Relaxed point defects in Cd3BeTe4 (P-43m)

Each is one defect in a periodic cell, named by the atoms that it adds and removes. Nearby atoms may have rearranged, and its site needn't be the most stable one. Unless it was free, the lattice is the bulk crystal's, which may come from another functional.

One interstitial Mg atom (Be6Cd18MgTe24, charge -2), relaxed in r2SCAN+rVV10:
49
Lattice="-6.293 -6.293 6.293 -6.293 6.293 6.293 -6.293 0 -12.5861" pbc="T T T"
Cd -9.541 -0.182 -9.316
Te -7.769 1.484 -7.889
Te -11.02 -1.629 -7.444
Be -6.121 0.162 -6.616
Cd -9.459 3.073 -6.318
Cd -9.071 -3.695 -5.558
Te -7.422 -1.247 -5.193
Te -11.597 -5.029 -5.04
Te -11.248 1.447 -4.908
Cd -9.394 -0.072 -3.468
Cd -3.27 -0.012 -3.374
Cd -12.661 -3.124 -3.319
Cd -6.288 3.096 -3.257
Cd -15.772 -0.004 -3.052
Cd -12.547 3.257 -3.127
Cd -7.513 -1.694 -1.996
Te -10.922 5.058 -1.753
Te -11.152 -1.478 -1.636
Te -13.982 1.446 -1.5
Te -7.728 1.426 -1.484
Te -4.709 -1.378 -1.385
Cd -9.189 -3.16 -0.277
Be -12.57 -0.114 -0.211
Cd -9.577 3.191 -0.164
Be -0.336 -0.166 -0.097
Be -6.174 0.037 0.061
Te -11.058 -4.709 1.202
Te -13.995 -1.488 1.304
Te -11.176 1.35 1.284
Te -7.636 -1.456 1.477
Te -4.812 1.434 1.544
Te -7.79 4.625 1.494
Mg -13.299 2.504 2.649
Cd -15.471 0.522 2.704
Cd -9.517 -0.069 3.064
Cd -6.207 -3.106 3.306
Cd -6.315 3.054 3.255
Te -7.846 -4.947 4.685
Te -11.098 -1.599 4.837
Te -7.804 1.315 4.837
Te -4.931 4.808 4.9
Te -13.798 1.049 5.028
Be -6.31 -0.087 6.236
Cd -9.385 -3.273 6.279
Cd -9.59 2.914 6.305
Be -12.526 -0.335 6.448
Te -7.847 -1.388 7.677
Te -7.933 4.685 7.717
Te -11.257 1.303 7.84

One interstitial Mg atom (Be6Cd18MgTe24, charge -1, atomic moments summing to 0.4 μB), relaxed in r2SCAN+rVV10:
49
Lattice="-6.293 -6.293 6.293 -6.293 6.293 6.293 -6.293 0 -12.5861" pbc="T T T"
Te -7.717 1.482 -7.895
Te -11.139 -1.5 -7.711
Te -11.139 4.809 -7.699
Be -6.176 0.096 -6.589
Cd -9.417 3.06 -6.316
Cd -9.405 -3.184 -6.197
Te -7.534 -1.283 -5.171
Te -11.258 -4.938 -4.957
Te -4.8 1.464 -5.015
Te -11.143 1.37 -4.897
Cd -12.57 -3.119 -3.283
Cd -9.377 -0.125 -3.267
Cd -3.199 -0.025 -3.26
Cd -12.546 3.121 -3.196
Cd -6.276 3.076 -3.235
Cd -15.725 -0.036 -3.114
Cd -7.536 -1.942 -1.979
Te -11.035 4.886 -1.627
Te -11.222 -1.44 -1.511
Te -14.018 1.447 -1.48
Te -7.719 1.428 -1.463
Te -4.774 -1.382 -1.387
Cd -9.343 -3.176 -0.171
Be -12.606 -0.053 -0.091
Cd -9.51 3.124 -0.06
Be -6.196 0.051 0.046
Te -14.006 -1.494 1.367
Te -7.711 -1.421 1.446
Te -11.217 1.395 1.375
Te -4.82 1.461 1.511
Te -7.756 4.674 1.502
Mg -13.606 2.383 2.381
Cd -15.613 0.137 3.022
Cd -6.281 -3.175 3.127
Cd -3.147 -0.093 3.141
Cd -9.522 -0.029 3.115
Cd -6.294 3.08 3.251
Te -7.742 -4.933 4.766
Te -11.096 -1.597 4.831
Te -7.784 1.363 4.853
Te -13.827 1.125 5.01
Be -6.387 6.212 6.241
Cd -9.373 -3.255 6.27
Be -6.31 -0.039 6.252
Cd -9.522 3.04 6.296
Be -12.521 -0.312 6.397
Te -7.765 -1.428 7.67
Te -7.775 4.761 7.695
Te -11.176 1.312 7.761

One interstitial Mg atom (Be12Cd36MgTe48, charge +2), relaxed in r2SCAN+rVV10:
97
Lattice="6.293 12.5861 6.293 6.293 6.293 -12.5861 -6.293 12.5861 -6.293" pbc="T T T"
Te 1.398 20.376 -17.391
Cd 3.16 18.902 -15.575
Te 4.818 13.98 -13.963
Te 1.414 17.43 -13.998
Te 4.861 26.624 -13.99
Cd 3.15 15.751 -12.552
Be 0.008 18.895 -12.572
Be 6.301 18.871 -12.558
Be 6.295 12.578 -12.548
Cd 3.155 22.024 -12.538
Te 4.842 11.141 -11.151
Te 7.723 14.036 -11.151
Te -1.482 17.49 -11.181
Te 1.441 14.001 -11.149
Te 4.86 17.457 -11.137
Te 1.429 20.314 -11.141
Te 4.864 23.758 -11.14
Te 7.691 26.605 -11.129
Cd 0.122 15.883 -9.588
Cd 6.26 28.353 -9.45
Cd 0.017 9.478 -9.439
Cd 3.173 12.614 -9.417
Cd 6.298 15.746 -9.427
Cd 3.155 18.904 -9.428
Cd 9.42 18.904 -9.427
Cd 0.012 22.036 -9.426
Cd 6.293 22.031 -9.446
Cd 3.155 25.202 -9.442
Cd 6.182 9.592 -9.272
Te -1.388 14.075 -7.769
Te 4.855 7.71 -7.726
Te 1.455 11.165 -7.718
Te 7.784 11.196 -7.681
Te 4.892 14.02 -7.712
Te 1.455 17.436 -7.714
Te 7.717 17.467 -7.726
Te 4.875 20.322 -7.729
Te 7.728 23.747 -7.738
Te 1.445 23.761 -7.734
Te 4.877 26.617 -7.729
Cd 3.178 9.459 -6.281
Mg -3.145 12.575 -6.288
Be 0.078 12.582 -6.272
Be 6.312 12.601 -6.262
Cd 3.177 15.719 -6.287
Cd 9.413 15.755 -6.299
Cd -3.142 15.89 -6.292
Be 0.009 18.872 -6.31
Be 6.28 18.882 -6.285
Be 12.515 18.883 -6.3
Cd 3.159 22.047 -6.337
Cd 9.414 22.025 -6.301
Be 6.303 25.179 -6.315
Te 1.441 7.739 -4.882
Te 4.859 17.446 -4.854
Te 11.127 17.471 -4.865
Te 1.484 20.287 -4.912
Te 7.7 20.334 -4.865
Te 4.875 23.74 -4.883
Te -1.391 11.093 -4.786
Te 4.879 11.163 -4.847
Te 1.437 14.032 -4.849
Te 7.731 14.046 -4.845
Te -1.404 17.479 -4.821
Cd -0.13 21.87 -3.313
Cd 3.134 25.201 -3.296
Cd 3.171 12.607 -3.151
Cd 9.407 18.913 -3.161
Cd 3.151 6.344 -3.132
Cd 6.29 15.741 -3.138
Cd 0.03 15.752 -3.129
Cd 3.157 18.875 -3.146
Cd 0.132 9.282 -2.973
Te 1.408 4.894 -1.462
Te 4.898 20.305 -1.463
Te 1.392 23.689 -1.504
Te 4.874 7.739 -1.42
Te 1.452 11.179 -1.432
Te 4.864 14.029 -1.427
Te -1.392 14.057 -1.395
Te 1.451 17.466 -1.427
Te 7.728 17.463 -1.442
Cd 3.153 9.448 0.006
Be 6.298 12.584 -0.019
Cd 3.148 15.732 -0.003
Cd 9.443 15.739 -0.042
Be 0.002 18.864 0
Be 6.298 18.865 0.004
Cd 3.148 21.879 -0.007
Te 4.849 11.186 1.439
Te 1.434 14.03 1.431
Te 7.693 14.067 1.4
Te 4.846 17.465 1.425
Cd 3.148 6.342 3.148
Cd 6.263 15.755 3.138
Cd 3.14 18.881 3.138
Te 4.859 14.037 4.859

One interstitial Mg atom (Be12Cd36MgTe48), relaxed in r2SCAN+rVV10:
97
Lattice="6.293 12.5861 6.293 6.293 6.293 -12.5861 -6.293 12.5861 -6.293" pbc="T T T"
Cd 0.002 15.758 -15.737
Cd 3.144 25.137 -15.731
Te 1.438 17.472 -14.028
Cd 3.154 9.451 -12.584
Be 0.021 12.606 -12.578
Cd 3.154 15.762 -12.596
Be 0.009 18.896 -12.584
Cd 3.159 22.059 -12.633
Te 1.444 14.051 -11.154
Te -1.437 17.468 -11.153
Te 1.451 20.35 -11.183
Te 4.854 23.754 -11.156
Te 4.867 11.171 -11.144
Te 4.887 17.406 -11.114
Cd 3.196 18.935 -9.488
Cd 3.162 6.339 -9.448
Cd -0.008 9.448 -9.436
Cd 6.332 9.473 -9.438
Cd -3.155 12.632 -9.423
Cd 3.158 12.622 -9.437
Cd -0.009 15.746 -9.434
Cd 6.303 15.698 -9.397
Cd 6.296 22.045 -9.437
Cd 3.153 25.209 -9.441
Te 1.481 17.489 -7.8
Te 4.885 7.753 -7.732
Te 1.434 11.175 -7.729
Te -1.436 14.045 -7.702
Te 4.799 14.078 -7.677
Te 7.725 17.45 -7.727
Te 4.88 20.331 -7.724
Te 1.453 23.767 -7.729
Te 7.739 23.758 -7.727
Te 4.878 26.622 -7.725
Te 7.593 11.299 -7.594
Be 0.128 18.997 -6.425
Cd 3.151 3.156 -6.303
Be 0.008 6.313 -6.272
Cd -3.147 9.466 -6.289
Cd 3.155 9.453 -6.302
Be 0.004 12.602 -6.283
Cd 9.398 15.691 -6.31
Cd -3.147 15.765 -6.257
Cd 3.098 15.802 -6.258
Be 6.296 18.88 -6.288
Cd 3.204 22.089 -6.301
Be 6.159 12.708 -6.164
Te -4.966 13.911 -4.967
Te -1.304 17.588 -4.989
Te 1.433 7.759 -4.851
Te -1.439 11.179 -4.852
Te 11.097 17.407 -4.873
Te 7.721 20.332 -4.865
Te 1.495 20.36 -4.902
Te 4.789 11.194 -4.811
Te 1.406 14.057 -4.842
Te 7.684 14.068 -4.799
Te 4.857 17.473 -4.84
Te 4.878 23.789 -4.837
Cd 6.33 9.507 -3.192
Cd -0.014 21.983 -3.187
Cd 0.004 3.158 -3.141
Cd -3.146 6.325 -3.145
Cd 3.148 6.329 -3.137
Cd -0.008 9.467 -3.139
Cd -3.141 12.624 -3.141
Cd 3.099 12.643 -3.099
Mg -3.147 15.758 -3.145
Cd -0.042 15.766 -3.135
Cd 6.286 15.797 -3.088
Cd 3.146 18.916 -3.14
Te 4.911 7.78 -1.494
Te 1.421 23.7 -1.489
Te 1.442 4.879 -1.428
Te -1.428 7.744 -1.428
Te 1.476 11.109 -1.406
Te 4.864 14.038 -1.413
Te 1.431 17.462 -1.439
Te 7.749 17.497 -1.415
Te -1.441 20.298 -1.442
Te 4.862 20.329 -1.416
Te -1.316 13.905 -1.322
Be 0.004 6.307 0.005
Cd 3.194 9.402 0.01
Be 6.298 12.587 0.004
Cd 3.151 15.752 0.002
Be 0.004 18.887 0.005
Be 0.106 12.479 0.101
Te 1.446 7.723 1.445
Te 4.862 11.156 1.434
Te 7.722 14.04 1.426
Te 4.859 17.466 1.445
Te 1.433 20.334 1.43
Te 1.457 14.034 1.456
Cd 3.144 12.582 3.144
Te 4.841 14.019 4.839
Be 6.202 12.469 6.201

One interstitial Mg atom (Be12Cd36MgTe48, charge +1, atomic moments summing to 0.5 μB), relaxed in r2SCAN+rVV10:
97
Lattice="6.293 12.5861 6.293 6.293 6.293 -12.5861 -6.293 12.5861 -6.293" pbc="T T T"
Cd 3.145 12.602 -15.732
Mg 3.146 22.03 -15.73
Te 1.421 17.435 -14.013
Be 0.002 12.585 -12.582
Cd 3.155 15.726 -12.58
Be 0.002 18.882 -12.584
Cd 3.151 22.041 -12.484
Te 4.829 11.175 -11.157
Te 1.424 14.032 -11.158
Te -1.437 17.46 -11.16
Te 4.853 17.445 -11.138
Te 1.422 20.315 -11.141
Te 4.866 23.763 -11.122
Cd -0.001 15.75 -9.453
Cd 6.186 9.454 -9.436
Cd 3.127 12.621 -9.429
Cd 9.438 12.702 -9.437
Cd 6.286 15.743 -9.418
Cd 3.163 18.906 -9.429
Cd 6.298 22.025 -9.416
Cd 3.136 25.206 -9.418
Cd 6.277 28.309 -9.445
Te 1.442 17.459 -7.751
Te 4.846 7.724 -7.712
Te 1.425 11.167 -7.731
Te 7.694 11.194 -7.696
Te -1.42 14.016 -7.739
Te 4.845 14.036 -7.711
Te 7.727 17.458 -7.731
Te 4.868 20.316 -7.712
Te 1.441 23.745 -7.725
Te 7.73 23.754 -7.729
Te 4.866 26.611 -7.713
Cd -3.146 15.746 -6.403
Be 0.067 18.94 -6.355
Cd 3.143 3.153 -6.297
Be 0.002 6.292 -6.288
Cd 3.131 9.459 -6.293
Be 0.001 12.589 -6.29
Cd 9.416 15.738 -6.29
Cd 3.15 15.769 -6.294
Be 6.293 18.874 -6.287
Cd 3.166 22.047 -6.297
Cd 9.422 22.022 -6.302
Be 6.228 12.649 -6.223
Te 1.426 7.74 -4.867
Te -1.426 11.141 -4.872
Te -4.888 13.999 -4.888
Te 1.449 14.022 -4.874
Te 11.133 17.443 -4.855
Te -1.406 17.483 -4.889
Te 4.861 17.452 -4.851
Te 1.45 20.33 -4.873
Te 7.714 20.321 -4.866
Te 4.862 23.754 -4.854
Te 4.837 11.164 -4.848
Te 7.711 14.038 -4.841
Cd 3.156 6.328 -3.166
Cd 3.167 18.913 -3.155
Cd 9.419 18.898 -3.152
Cd 0.003 22.032 -3.169
Cd 6.288 22.033 -3.152
Cd 3.14 25.191 -3.166
Cd 0.004 9.433 -3.136
Cd 6.297 9.472 -3.144
Cd -3.145 12.489 -3.145
Cd 3.156 12.611 -3.128
Cd 0.107 15.746 -3.143
Cd 6.29 15.755 -3.125
Te 1.427 4.882 -1.465
Te 1.438 23.736 -1.453
Te -1.425 7.723 -1.424
Te 4.877 7.741 -1.449
Te 1.448 11.149 -1.439
Te -1.399 13.993 -1.402
Te 4.874 14.023 -1.425
Te 1.462 17.469 -1.427
Te 7.732 17.463 -1.428
Te -1.418 20.334 -1.418
Te 4.874 20.318 -1.428
Be 0.002 6.287 0.003
Cd 3.169 9.447 -0.007
Be 6.297 12.581 0.002
Cd 3.169 15.732 0.005
Be 0.002 18.875 0.004
Cd 3.141 22.016 -0.017
Be 0.063 12.523 0.062
Te 1.419 7.753 1.42
Te 4.854 11.165 1.434
Te 1.437 14.035 1.439
Te 7.72 14.028 1.422
Te 4.855 17.461 1.438
Te 1.425 20.315 1.426
Cd 3.146 12.595 3.147
Cd 6.284 15.729 3.128
Te 4.859 14.028 4.857
Be 6.237 12.52 6.238

One interstitial O atom (Be12Cd36OTe48, charge -2), loosely relaxed in r2SCAN+rVV10:
97
Lattice="6.293 12.5861 6.293 6.293 6.293 -12.5861 -6.293 12.5861 -6.293" pbc="T T T"
Te 1.202 20.326 -17.451
Cd 3.121 12.662 -15.71
Cd 0.034 15.833 -15.666
Te 4.844 14.05 -13.978
Te 1.477 17.592 -14.039
Te 4.819 26.655 -13.964
Te 4.848 20.332 -13.794
Cd 3.124 9.495 -12.562
Be 6.289 12.595 -12.583
Cd 3.103 15.809 -12.612
Be -0.009 18.883 -12.564
Be -0.025 12.648 -12.527
Be 6.265 18.899 -12.459
Cd 3.103 22.079 -12.514
Be 6.262 25.19 -12.548
Te 4.83 11.215 -11.143
Te 1.428 14.088 -11.133
Te 7.681 14.075 -11.137
Te -1.469 17.51 -11.116
Te 4.814 17.454 -11.075
Te 1.381 20.361 -11.107
Te 7.712 20.372 -11.096
Te 4.801 23.811 -11.082
Te 7.672 26.646 -11.124
Cd 3.116 6.357 -9.398
Cd 0.061 9.476 -9.394
Cd 6.208 9.484 -9.407
Cd 3.062 12.537 -9.405
Cd -3.207 12.624 -9.419
Cd 9.401 12.673 -9.414
Cd 6.232 15.728 -9.391
Cd -0.021 15.802 -9.419
Cd 3.11 18.94 -9.409
Cd 9.402 18.928 -9.412
Cd 6.265 22.091 -9.403
Cd 3.121 25.285 -9.376
Te -1.485 14.083 -7.813
Te 4.843 7.743 -7.672
Te 1.378 11.19 -7.702
Te 7.703 11.185 -7.716
Te 4.803 14.023 -7.705
Te 1.399 17.528 -7.693
Te 7.687 17.466 -7.714
Te 4.843 20.358 -7.701
Te 11.101 20.363 -7.729
Te 1.406 23.811 -7.697
Te 7.699 23.809 -7.694
Te 4.855 26.69 -7.678
Cd 3.07 9.483 -6.361
Be 6.24 12.596 -6.273
Cd 3.122 15.792 -6.285
Be 6.273 18.903 -6.27
Be 12.455 18.889 -6.269
Be -0.009 19.03 -6.276
Cd 3.157 22.112 -6.275
Cd 3.115 3.208 -6.248
Be -0.05 6.337 -6.245
Cd 9.368 15.753 -6.247
Cd -3.041 15.632 -6.029
Be -0.933 13.511 -5.376
Te 4.793 11.182 -4.852
Te -1.434 17.687 -4.867
Te 7.706 20.337 -4.865
Te 1.409 7.759 -4.828
Te -1.52 11.076 -4.795
Te 7.654 14.046 -4.822
Te 1.502 14.096 -4.81
Te 11.069 17.444 -4.812
Te 4.819 17.505 -4.833
Te 1.452 20.413 -4.834
Te 4.854 23.783 -4.812
O -1.784 14.369 -4.521
Cd -0.286 15.637 -3.255
Cd -3.057 12.878 -3.249
Cd 0.015 3.243 -3.066
Cd 3.089 6.323 -3.077
Cd -0.027 9.471 -3.104
Cd 6.256 9.533 -3.142
Cd 3.114 12.635 -3.1
Cd 6.234 15.783 -3.113
Cd 3.059 18.883 -3.079
Cd -0.034 22.057 -3.108
Te 1.278 17.442 -1.461
Te 4.83 7.829 -1.436
Te 1.391 11.208 -1.386
Te 4.813 14.075 -1.382
Te 7.684 17.493 -1.403
Te 4.825 20.332 -1.429
Te 1.373 23.782 -1.403
Te 1.485 4.849 -1.308
Cd 3.105 9.495 0.024
Be 6.254 12.647 0.043
Cd 3.058 15.832 -0.014
Cd 3.096 22.041 0.004
Te 4.826 11.195 1.468
Te 7.677 14.081 1.465
Te 4.815 17.474 1.47

One interstitial O atom (Be12Cd36OTe48), loosely relaxed in r2SCAN+rVV10:
97
Lattice="6.293 12.5861 6.293 6.293 6.293 -12.5861 -6.293 12.5861 -6.293" pbc="T T T"
Te 1.876 20.772 -17
Cd 3.25 18.71 -15.622
Te 1.403 17.404 -14.009
Te 4.861 20.35 -14.016
Be 6.234 6.421 -12.635
Be 6.303 12.547 -12.574
Be 0.013 12.596 -12.576
Cd 3.159 15.714 -12.582
Be 0.006 18.89 -12.577
Be 6.275 18.892 -12.602
Cd 3.152 22.055 -12.557
O 6.862 7.588 -11.98
Te 4.854 11.105 -11.16
Te 4.847 17.46 -11.167
Te 1.432 20.335 -11.153
Te 1.446 14.023 -11.139
Te -1.432 17.458 -11.147
Te 4.864 23.771 -11.136
Cd 6.268 15.725 -9.452
Cd 6.247 28.313 -9.472
Cd 0.008 9.446 -9.441
Cd 3.164 12.576 -9.445
Cd 0.013 15.744 -9.438
Cd 3.161 18.912 -9.445
Cd 6.301 22.052 -9.429
Cd 3.145 25.214 -9.433
Cd 6.238 9.629 -9.231
Te 4.857 7.725 -7.725
Te 1.437 11.165 -7.721
Te -1.429 14.019 -7.729
Te 4.85 14.025 -7.717
Te 7.698 17.428 -7.743
Te 1.447 17.473 -7.739
Te 4.874 20.327 -7.727
Te 1.44 23.755 -7.741
Te 7.733 23.759 -7.717
Te 4.869 26.613 -7.707
Te 7.771 11.287 -7.618
Cd 3.145 3.154 -6.29
Be 0.01 6.305 -6.279
Cd 3.147 9.448 -6.281
Be 0.007 12.597 -6.282
Cd 3.146 15.76 -6.298
Cd 9.434 15.753 -6.285
Cd -2.944 15.915 -6.35
Be 0.067 18.949 -6.303
Be 6.293 18.876 -6.296
Cd 9.438 21.985 -6.343
Cd 3.184 22.075 -6.308
Be 6.279 12.657 -6.222
Te -1.425 11.116 -4.884
Te 1.433 14.043 -4.86
Te 4.847 17.465 -4.854
Te 11.142 17.454 -4.873
Te 7.715 20.319 -4.866
Te 1.477 20.377 -4.873
Te 1.446 7.732 -4.845
Te 4.845 11.178 -4.845
Te 7.712 14.083 -4.815
Te -1.329 17.573 -4.816
Te 4.877 23.767 -4.846
Cd 9.442 18.877 -3.173
Cd -3.145 6.298 -3.147
Cd 3.137 6.282 -3.127
Cd 0.004 9.425 -3.133
Cd 6.288 9.465 -3.148
Cd 3.14 12.619 -3.131
Cd 0.029 15.76 -3.138
Cd 6.28 15.785 -3.108
Cd 3.154 18.922 -3.147
Cd 0.014 22.054 -3.147
Cd 3.124 25.169 -3.144
Te 1.422 4.81 -1.438
Te -1.418 7.703 -1.419
Te 4.87 7.73 -1.445
Te 1.419 11.169 -1.443
Te 4.861 14.035 -1.421
Te 1.451 17.477 -1.429
Te 7.74 17.479 -1.417
Te -1.414 20.347 -1.418
Te 4.88 20.323 -1.424
Te 1.422 23.759 -1.436
Cd 3.135 9.432 -0.027
Be 6.291 12.581 -0.003
Cd 3.159 15.758 0.007
Be 0.007 18.896 0.007
Cd 3.116 22.023 -0.045
Te 1.422 7.724 1.421
Te 4.845 11.134 1.405
Te 7.725 14.021 1.418
Te 1.378 14.06 1.378
Te 4.872 17.465 1.439
Te 1.441 20.321 1.439
Cd 3.028 12.54 3.026
Cd 6.248 15.688 3.14
Cd 3.157 6.361 3.155
Te 4.698 13.982 4.695

One interstitial O atom (Be12Cd36OTe48, charge -1, atomic moments summing to 0.7 μB), loosely relaxed in r2SCAN+rVV10:
97
Lattice="6.293 12.5861 6.293 6.293 6.293 -12.5861 -6.293 12.5861 -6.293" pbc="T T T"
Te 1.211 20.321 -17.439
Cd 3.116 12.66 -15.706
Cd 0.021 15.835 -15.663
Te 1.482 17.607 -14.064
Te 4.825 14.058 -13.967
Te 4.821 26.662 -13.966
Te 4.852 20.318 -13.803
Cd 3.113 9.505 -12.555
Be 6.277 12.623 -12.561
Cd 3.096 15.838 -12.612
Be -0.007 18.925 -12.574
Be 6.26 25.196 -12.55
Be -0.026 12.661 -12.526
Cd 3.112 22.083 -12.516
Be 6.272 18.903 -12.447
Te 4.811 11.228 -11.123
Te 1.426 14.108 -11.132
Te 7.683 14.085 -11.12
Te -1.466 17.531 -11.131
Te 4.814 17.457 -11.068
Te 1.391 20.365 -11.107
Te 7.717 20.377 -11.091
Te 4.81 23.81 -11.083
Te 7.665 26.649 -11.114
Cd 3.1 6.353 -9.394
Cd 0.026 9.495 -9.376
Cd 6.213 9.503 -9.406
Cd -3.219 12.635 -9.413
Cd 3.055 12.589 -9.392
Cd 9.397 12.677 -9.403
Cd -0.027 15.832 -9.428
Cd 6.243 15.752 -9.374
Cd 3.113 18.941 -9.4
Cd 9.405 18.926 -9.41
Cd 6.266 22.089 -9.397
Cd 3.121 25.272 -9.377
Te -1.481 14.096 -7.816
Te 4.825 7.767 -7.682
Te 1.358 11.21 -7.696
Te 7.702 11.189 -7.707
Te 4.809 14.038 -7.697
Te 1.395 17.53 -7.686
Te 7.688 17.487 -7.697
Te 4.837 20.368 -7.692
Te 11.09 20.371 -7.722
Te 1.405 23.814 -7.691
Te 7.693 23.815 -7.687
Te 4.849 26.694 -7.678
Cd 3.049 9.498 -6.335
Be 6.235 12.602 -6.26
Cd 3.129 15.817 -6.275
Cd 9.363 15.754 -6.251
Be 6.264 18.926 -6.253
Be 12.438 18.901 -6.261
Be -0.007 19.036 -6.268
Cd 3.157 22.122 -6.266
Cd 3.115 3.215 -6.245
Be -0.06 6.344 -6.236
Cd -3.047 15.65 -6.024
Be -0.901 13.54 -5.401
Te -1.452 11.08 -4.851
Te -1.43 17.68 -4.857
Te 1.412 7.752 -4.812
Te 4.797 11.173 -4.846
Te 7.659 14.047 -4.819
Te 1.514 14.085 -4.819
Te 11.061 17.447 -4.807
Te 4.821 17.522 -4.814
Te 1.45 20.42 -4.827
Te 7.699 20.361 -4.838
Te 4.847 23.803 -4.805
O -1.773 14.37 -4.531
Cd -3.024 12.883 -3.276
Cd -0.275 15.641 -3.248
Cd 0.011 3.249 -3.057
Cd 3.089 6.31 -3.062
Cd -0.027 9.472 -3.086
Cd 6.263 9.529 -3.132
Cd 3.122 12.626 -3.088
Cd 6.237 15.783 -3.111
Cd 3.048 18.892 -3.073
Cd -0.028 22.069 -3.099
Te 1.277 17.439 -1.459
Te 4.832 7.822 -1.434
Te 1.389 11.207 -1.376
Te 4.818 14.075 -1.379
Te 7.676 17.499 -1.394
Te 4.813 20.343 -1.42
Te 1.369 23.799 -1.385
Te 1.468 4.859 -1.289
Cd 3.116 9.494 0.029
Be 6.256 12.651 0.048
Cd 3.06 15.83 -0.015
Cd 3.079 22.052 0.018
Te 4.831 11.197 1.474
Te 7.676 14.093 1.472
Te 4.811 17.48 1.478

One interstitial Zn atom (Be6Cd18Te24Zn, charge -2), relaxed in r2SCAN+rVV10:
49
Lattice="-6.293 -6.293 6.293 -6.293 6.293 6.293 -6.293 0 -12.5861" pbc="T T T"
Cd -9.289 -0.019 -9.343
Te -7.491 1.651 -7.983
Be -6.132 0.247 -6.455
Cd -9.317 3.039 -6.371
Cd -9.771 -2.938 -5.811
Te -11.307 -5.317 -5.001
Te -7.603 -1.036 -5.017
Te -11.193 1.494 -4.908
Te -13.996 -1.392 -4.826
Cd -12.066 -2.917 -3.475
Cd -3.2 0.046 -3.284
Zn -9.427 -2.738 -3.15
Cd -9.447 0.141 -3.14
Cd -12.68 3.063 -3.071
Cd -15.672 0.044 -3.014
Cd -6.781 -2.927 -2.866
Te -4.883 -1.391 -1.48
Te -7.68 1.489 -1.393
Te -11.161 4.803 -1.439
Te -11.287 -1.054 -1.279
Te -14.262 1.66 -1.211
Cd -9.102 -2.934 -0.491
Be -6.231 0.02 0.024
Cd -9.55 3.044 0.066
Be -12.748 0.239 0.157
Te -10.903 -4.633 1.205
Te -14.009 -1.496 1.443
Te -7.694 -1.417 1.427
Te -4.734 1.358 1.46
Te -7.76 4.656 1.532
Te -11.372 1.638 1.672
Cd -9.576 -0.024 3.049
Cd -12.484 -3.236 3.063
Cd -6.284 -3.197 3.146
Cd -15.728 -0.086 3.149
Cd -6.282 2.943 3.142
Te -7.683 -5.021 4.816
Te -7.84 1.366 4.826
Te -4.819 4.657 4.76
Te -11.007 -1.647 4.875
Te -4.883 -1.413 4.862
Te -13.855 0.991 4.997
Cd -9.628 3.026 6.237
Be -6.37 5.896 6.201
Cd -9.251 -3.268 6.334
Be -6.352 0.022 6.265
Be -12.51 -0.392 6.385
Te -7.875 4.642 7.702
Te -11.186 1.272 7.767

One interstitial Zn atom (Be6Cd18Te24Zn, charge -4, atomic moments summing to 1 μB), relaxed in r2SCAN+rVV10:
49
Lattice="-6.293 -6.293 6.293 -6.293 6.293 6.293 -6.293 0 -12.5861" pbc="T T T"
Cd -9.268 -0.039 -9.33
Te -7.518 1.717 -8.013
Be -6.054 0.316 -6.571
Cd -9.29 3.043 -6.255
Cd -9.722 -2.933 -5.748
Te -11.505 -5.261 -5.162
Te -7.487 -0.967 -5.186
Te -13.972 -1.407 -4.809
Te -11.139 1.406 -4.84
Cd -12.005 -2.878 -3.369
Cd -3.289 0.007 -3.378
Cd -6.287 3.069 -3.252
Zn -9.428 -3.097 -3.153
Cd -9.441 -0.295 -3.146
Cd -12.582 3.077 -3.05
Cd -6.851 -2.876 -2.981
Cd -15.59 0.007 -2.915
Te -11.018 4.934 -1.594
Te -4.911 -1.411 -1.495
Te -7.736 1.402 -1.46
Te -14.235 1.718 -1.183
Te -11.394 -1.005 -1.122
Cd -9.131 -2.926 -0.558
Cd -9.578 3.051 -0.051
Be -6.244 0.033 -0.001
Be -12.816 0.291 0.266
Te -10.917 -4.566 1.179
Te -7.694 -1.417 1.414
Te -4.715 1.339 1.444
Te -7.76 4.598 1.525
Te -14.15 -1.365 1.591
Te -11.349 1.698 1.693
Cd -9.601 -0.041 3.039
Cd -6.284 -3.188 3.149
Cd -15.724 0.495 3.145
Cd -6.281 2.896 3.146
Te -7.763 -5.069 4.701
Te -7.86 1.344 4.844
Te -4.823 4.602 4.78
Te -11.004 -1.692 4.888
Te -4.881 -1.415 4.88
Te -13.658 1.045 5.162
Be -6.465 5.872 6.109
Cd -9.685 2.998 6.247
Cd -9.199 -3.289 6.323
Be -6.339 0.033 6.293
Be -12.426 -0.417 6.487
Te -7.885 4.59 7.695
Te -11.111 1.223 7.883

One interstitial Zn atom (Be6Cd18Te24Zn, charge -3, atomic moments summing to 0.5 μB), relaxed in r2SCAN+rVV10:
49
Lattice="-6.293 -6.293 6.293 -6.293 6.293 6.293 -6.293 0 -12.5861" pbc="T T T"
Cd -9.289 -0.037 -9.321
Te -7.513 1.697 -8
Te -11.167 -1.43 -7.693
Be -6.109 0.355 -6.465
Cd -9.313 3.055 -6.328
Cd -9.703 -2.962 -5.767
Te -7.57 -0.938 -5.098
Te -11.375 -5.313 -5.03
Te -11.182 1.48 -4.883
Te -13.96 -1.414 -4.804
Cd -12.031 -2.904 -3.345
Cd -3.232 0.023 -3.285
Zn -9.427 -3.013 -3.156
Cd -9.442 0 -3.144
Cd -12.652 3.091 -3.066
Cd -6.825 -2.908 -3.005
Cd -15.647 0.024 -3.011
Te -4.924 -1.419 -1.501
Te -11.145 4.867 -1.458
Te -7.691 1.475 -1.416
Te -11.315 -0.967 -1.206
Te -14.275 1.696 -1.23
Cd -9.149 -2.946 -0.543
Be -6.235 0.02 0.009
Cd -9.557 3.061 0.022
Be -12.766 0.331 0.169
Te -10.875 -4.587 1.222
Te -7.698 -1.433 1.401
Te -14.031 -1.434 1.464
Te -4.721 1.338 1.451
Te -7.763 4.627 1.546
Te -11.348 1.676 1.684
Cd -9.577 -0.043 3.031
Cd -12.51 -3.213 3.056
Cd -6.283 -3.183 3.148
Cd -6.28 2.904 3.144
Cd -15.728 0.068 3.151
Te -7.688 -5.043 4.791
Te -7.849 1.344 4.836
Te -4.82 4.634 4.754
Te -10.992 -1.668 4.887
Te -13.791 0.991 5.032
Cd -9.665 3.008 6.227
Be -6.385 5.864 6.186
Cd -9.217 -3.28 6.339
Be -6.345 0.021 6.282
Be -12.505 -0.428 6.407
Te -7.899 4.619 7.692
Te -11.188 1.248 7.79
